Relaxed crystal structures

Mn3Co (Pm-3m), no spin, relaxed in r2SCAN:
{"group": "Pm-3m", "cell": {"a": 3.449}, "sites": [["Mn", "3c", 0, 0.5, 0.5], ["Co", "1a", 0, 0, 0]]}

Mn3P (Pm-3m), relaxed in r2SCAN:
{"group": "Pm-3m", "cell": {"a": 3.673}, "sites": [["P", "1a", 0, 0, 0], ["Mn", "3c", 0, 0.5, 0.5]]}

MnP (F-43m), relaxed in r2SCAN:
{"group": "F-43m", "cell": {"a": 5.503}, "sites": [["Mn", "4a", 0, 0, 0], ["P", "4c", 0.25, 0.25, 0.25]]}

Mn3P2 (P-3m1), relaxed in r2SCAN:
{"group": "P-3m1", "cell": {"a": 3.93, "c": 6.06}, "sites": [["Mn", "1a", 0, 0, 0], ["Mn", "2d", "1/3", "2/3", 0.6405], ["P", "2d", "1/3", "2/3", 0.2398]]}

Mn3P2 (R32), relaxed in r2SCAN:
{"group": "R32", "cell": {"a": 6.196, "c": 8.073}, "sites": [["Mn", "9e", 0.269, 0, 0.5], ["P", "6c", 0, 0, 0.2706]]}

Mn3CoP (P4mm), relaxed in r2SCAN:
{"group": "P4mm", "cell": {"a": 3.85, "c": 5.821}, "sites": [["Mn", "1a", 0, 0, 0], ["Mn", "2c", 0.5, 0, 0.3513], ["Co", "1b", 0.5, 0.5, 0.0931], ["P", "1a", 0, 0, 0.5866]]}
